Relaxed surfaces of RbRh5S8 (C2/m)

Miller indices refer to the conventional cell with roughly a = 18.3 Å, b = 3.5 Å, c = 8.6 Å, beta = 106.6°. A slab's termination, or an adsorbate's site, needn't be the most stable one. Unless it was free, the lattice is the bulk crystal's, which may come from another functional.

A (20-1) slab (4 Rb, 20 Rh and 32 S atoms), relaxed in r2SCAN:
56
Lattice="7.0258 0 0 1.7565 10.6152 0 0 0 30.0732" pbc="T T F"
Rb 7.021 0.228 8.451
S 3.511 7.994 8.929
S 7.027 7.994 8.927
Rh 1.758 6.447 9.046
Rh 5.267 6.45 9.039
S 3.519 4.709 9.221
S 7.018 4.699 9.222
S 1.762 2.067 10.642
S 5.263 2.068 10.645
Rh 1.758 4.375 11.089
Rh 5.268 4.373 11.091
S 1.756 6.696 11.23
S 5.269 6.698 11.225
Rh 3.513 8.191 11.429
Rh 7.025 8.19 11.427
S 1.756 9.781 11.605
S 5.269 9.785 11.593
Rh 3.512 1.542 12.085
Rh 7.027 1.557 12.092
S 3.51 3.861 12.532
S 7.027 3.865 12.526
S 1.752 1.014 13.806
S 5.273 1.016 13.804
S 3.516 8.307 13.806
S 7.022 8.305 13.805
Rh 1.757 9.824 13.926
Rh 5.269 9.824 13.914
Rb 1.757 5.677 15.042
Rb 5.269 5.663 15.031
Rh 5.269 1.516 16.147
Rh 1.757 1.516 16.16
S 3.51 3.033 16.268
S 7.029 3.035 16.269
S 1.753 10.324 16.269
S 5.274 10.326 16.267
S 3.515 7.479 17.542
S 7.024 7.475 17.547
Rh 3.514 9.798 17.988
Rh 7.025 9.783 17.982
S 1.757 1.555 18.48
S 5.27 1.56 18.468
Rh 3.512 3.149 18.645
Rh 7.027 3.15 18.646
S 1.757 4.642 18.848
S 5.269 4.644 18.843
Rh 1.758 6.967 18.982
Rh 5.268 6.965 18.984
S 1.763 9.272 19.428
S 5.264 9.273 19.431
S 3.507 6.631 20.852
S 7.033 6.641 20.851
Rh 1.759 4.89 21.034
Rh 5.268 4.893 21.027
S 3.515 3.346 21.144
S 7.025 3.346 21.146
Rb 5.275 0.497 21.622

A (20-1) slab (2 Rb, 10 Rh and 16 S atoms), relaxed in r2SCAN with the first 9 atoms held:
28
Lattice="3.5129 0 0 1.7565 10.6152 0 0 0 29.0029" pbc="T T F"
Rh 3.513 1.444 12.035
S 3.513 3.761 12.426
S 1.756 0.987 13.77
S 3.513 8.271 13.897
Rh 1.756 9.79 13.966
Rb 1.756 5.67 15.037
Rh 1.756 1.55 16.107
S 3.513 3.069 16.176
S 1.756 10.353 16.303
Rb 3.513 0.045 8.601
S 3.513 7.943 8.947
Rh 1.756 6.394 9.044
S 3.513 4.685 9.116
S 1.756 1.951 10.565
Rh 1.756 4.277 11.011
S 1.756 6.581 11.258
Rh 3.513 8.073 11.511
S 1.756 9.672 11.621
S 3.513 7.535 17.539
Rh 3.513 9.839 18.016
S 1.757 1.604 18.419
Rh 3.513 3.186 18.578
S 1.757 4.684 18.762
Rh 1.757 7.023 18.989
S 1.757 9.323 19.459
S 3.513 6.713 20.797
Rh 1.757 4.943 20.942
S 3.513 3.413 21.038
